Relaxed surfaces of KNbSe2 (Cm)

Miller indices refer to the conventional cell with roughly a = 6.4 Å, b = 11.1 Å, c = 8.1 Å, beta = 105.2°. A slab's termination, or an adsorbate's site, needn't be the most stable one. Unless it was free, the lattice is the bulk crystal's, which may come from another functional.

A (010) slab (6 K, 6 Nb and 12 Se atoms), relaxed in r2SCAN+rVV10:
24
Lattice="6.4895 0 0 -2.161 7.7546 0 0 0 25.1634" pbc="T T F"
K 2.104 3.798 7.343
Se 4.561 1.404 7.724
Se -0.159 6.409 7.75
Nb 4.278 7.7 8.565
K -0.972 3.897 9.556
Nb 3.65 0.03 9.726
Se 3.154 5.848 9.799
Se 1.244 1.624 9.864
Nb 4.052 7.744 11.353
Se -0.045 6.378 11.601
Se 4.227 1.585 11.651
K 2.027 3.983 11.867
K 5.272 3.983 13.296
Se 0.982 1.585 13.513
Se 3.199 6.378 13.562
Nb 0.808 7.744 13.811
Se 4.488 1.624 15.3
Nb 0.405 0.03 15.437
Se -0.091 5.848 15.364
K 2.273 3.897 15.607
Nb 1.033 7.7 16.599
Se 1.316 1.404 17.439
Se 3.086 6.409 17.413
K 5.349 3.798 17.821

A (110) slab (12 K, 12 Nb and 24 Se atoms), relaxed in r2SCAN+rVV10 with the first 18 atoms held:
48
Lattice="6.4943 0 0 -2.1594 15.9547 0 0 0 26.4889" pbc="T T F"
K 4.397 4.614 11.632
K 3.318 12.591 11.632
Nb 3.461 0.515 12.082
Se 0.001 7.042 12.102
Nb 2.382 8.492 12.082
Se -1.079 15.02 12.102
Se 5.46 1.918 12.878
Se 4.381 9.896 12.878
K 1.147 4.288 13.244
K 0.067 12.266 13.244
Se 3.248 6.603 13.922
Se 2.168 14.58 13.922
Se 2.182 1.515 14.557
Nb -0.869 7.866 14.607
Se 1.102 9.493 14.557
Nb -1.949 15.843 14.607
K 4.196 3.822 15.176
K 3.116 11.799 15.176
K 5.817 0.169 6.649
Se 0.296 15.919 7.308
Se 0.151 8.357 8.244
K 0.252 12.701 8.64
Se 5.461 2.559 8.945
Se 4.096 10.796 9.048
K 0.736 5.415 9.123
Nb 3.477 1.082 9.288
Nb 2.233 9.142 9.382
Se 3.305 7.028 10.142
Se 2.191 14.92 10.232
Nb 4.996 8.911 10.618
Nb 6.024 0.813 10.76
Se 2.013 2.365 10.864
Se 0.919 10.427 11.051
Se 0.086 5.661 15.514
Se -0.988 13.665 15.677
Nb 1.703 7.548 15.944
Nb 0.66 15.565 16.12
Se 5.248 1.156 16.353
Se 4.189 8.938 16.537
Nb -0.893 7.012 17.335
Nb 4.351 15.176 17.271
K 0.142 11.075 17.639
K 1.207 3.781 17.841
Se 2.277 13.793 17.751
Se 4.39 5.005 18.305
Se 1.847 0.546 18.392
Se 1.117 8.041 18.382
K 4.572 1.801 19.379

A (11-1) slab (9 K, 9 Nb and 18 Se atoms), relaxed in r2SCAN+rVV10 with the first 14 atoms held:
36
Lattice="6.4943 0 0 2.1626 8.6135 0 0 0 30.3993" pbc="T T F"
Se 4.323 0.356 12.498
Se 5.424 3.807 12.841
K 4.388 6.794 13.676
Nb 3.453 2.582 13.912
Se 1.076 1.171 14.184
Se 2.093 4.644 14.571
K 7.632 7.565 15.128
Nb 6.067 3.254 15.265
Se 4.33 1.599 16.077
Se 5.451 5.501 16.348
Nb 3.452 3.911 16.623
K 4.186 8.431 16.917
Se 1.071 2.803 17.558
Se 2.172 6.254 17.902
K 1.091 3.665 7.821
Se 2.184 0.741 7.88
Se 7.42 6.728 8.563
Nb 0.136 0.124 9.151
K 4.287 5.369 9.393
Se 5.237 2.187 9.509
Nb 2.761 0.949 10.379
Se 2.16 3.22 11.151
Se 3.301 7.789 11.205
Nb 6.735 1.542 11.627
K 7.351 5.976 11.674
K 5.435 0.711 18.788
Nb 6.705 4.994 18.942
Se 4.273 3.644 19.312
Se 5.242 7.109 19.468
Nb 2.801 5.789 20.319
K 2.134 1.318 20.409
Se 1.117 4.055 21.19
Nb 6.501 6.268 21.435
Se 8.366 7.972 21.514
K 5.099 2.651 22.474
Se 4.431 5.681 22.707

A (001) slab (6 K, 6 Nb and 12 Se atoms), relaxed in r2SCAN+rVV10 with the first 9 atoms held:
24
Lattice="6.4895 0 0 -3.2447 5.6256 0 0 0 31.0075" pbc="T T F"
Se 4.42 0 13.145
Se 1.033 1.923 13.147
Se 4.278 3.703 13.147
K 2.293 0 15.473
K 5.337 1.989 15.535
K 2.092 3.637 15.535
Se 0.017 0 17.505
Se 3.242 1.874 17.944
Se -0.003 3.751 17.944
K 0.886 2.079 7.975
K 4.131 3.546 7.975
Se 2.255 0 9.705
Se 5.391 1.856 10.22
Se 2.147 3.77 10.22
Nb 0.449 0 11.556
Nb 3.036 1.511 11.595
Nb -0.208 4.114 11.595
Nb 4.747 0 19.349
Nb 0.865 1.528 19.347
Nb 4.11 4.098 19.347
Se 2.277 0 20.866
Se 5.346 1.973 20.888
Se 2.101 3.653 20.888
K 0.016 0 22.923

A (130) slab (24 K, 24 Nb and 48 Se atoms), relaxed in r2SCAN+rVV10 with the first 30 atoms held:
96
Lattice="11.2429 0 0 -3.7421 15.6593 0 0 0 28.4308" pbc="T T F"
Nb 9.369 0.401 12.123
Nb 7.498 8.23 12.123
Nb 5.26 0.504 12.746
Nb 3.389 8.334 12.746
Nb 2.24 0.488 12.75
Nb 0.369 8.318 12.75
Se 0.008 1.999 13.417
Se 7.503 1.999 13.415
Se 3.739 2.435 13.365
Se -1.863 9.829 13.417
Se 5.632 9.829 13.415
Se 1.868 10.265 13.365
K 9.38 4.516 14.024
K 7.509 12.346 14.024
K 5.746 4.543 14.219
K 1.768 4.605 14.212
K -0.103 12.434 14.212
K 3.875 12.373 14.219
Se 7.521 7.04 14.834
Se 5.65 14.869 14.834
Se -0.074 7.058 14.945
Se 3.821 7.051 14.915
Se -1.945 14.887 14.945
Se 1.95 14.881 14.915
Nb 3.751 0.849 15.339
Nb 1.88 8.679 15.339
Nb 7.864 0.937 15.966
Nb 10.884 0.952 15.963
Nb 5.993 8.766 15.966
Nb 9.013 8.782 15.963
K 1.845 4.428 7.185
K 3.632 12.01 7.35
Se -1.86 14.81 8.242
Se 7.476 6.616 8.271
Se 5.688 14.227 8.36
Se -0.004 6.599 8.52
Se 3.743 6.65 8.455
Se 1.856 14.383 8.531
Nb 10.993 0.065 9.74
Nb 1.875 7.686 9.848
Nb 5.897 7.897 9.784
Nb 9.08 7.882 9.775
Nb -0.057 15.562 9.811
Nb 4.058 15.617 9.765
K -1.773 12.174 9.934
Se 9.335 1.951 10.041
Se 7.504 9.841 10.105
Se 5.651 1.619 10.24
Se 3.76 9.562 10.186
Se 1.848 1.767 10.293
Se -0.018 9.502 10.271
K 7.398 4.271 10.492
K 3.851 4.168 10.57
K -0.014 4.186 10.747
K 1.841 11.99 10.685
K 5.6 12.043 10.893
Se 9.424 6.54 11.809
Se 5.547 6.552 11.836
Se -0.035 14.17 11.848
Se 7.614 14.4 11.783
Se 1.915 6.335 11.891
Se 3.686 14.367 11.858
Se 1.791 2.552 16.331
Se 5.666 2.574 16.342
Se -0.107 10.405 16.31
Se 3.824 10.381 16.303
Se 9.398 2.923 16.501
Se 7.49 10.752 16.496
K 1.863 12.704 17.311
K 3.635 4.891 17.4
K 7.421 4.969 17.357
K -1.827 12.874 17.443
K 5.431 12.737 17.496
K 0.128 4.987 17.587
Se 1.837 7.513 17.981
Se -0.018 15.285 18.065
Se 5.635 7.189 18.229
Se 3.692 15.083 18.245
Se 9.256 7.223 18.327
Se 7.301 15.013 18.26
Nb 1.526 1.252 18.389
Nb 5.76 1.33 18.423
Nb 9.243 1.252 18.389
Nb 3.933 9.092 18.361
Nb 7.433 9.066 18.378
Nb -0.297 9.159 18.392
Se 1.872 10.402 19.514
Se 3.685 2.527 19.594
Se 7.414 2.704 19.84
Se -1.881 10.553 19.816
Se -0.01 2.526 19.857
Se 5.53 10.329 19.864
K 0.445 12.903 20.601
K 5.194 4.932 20.738
K 7.181 12.774 20.736
K 9.514 4.929 20.759
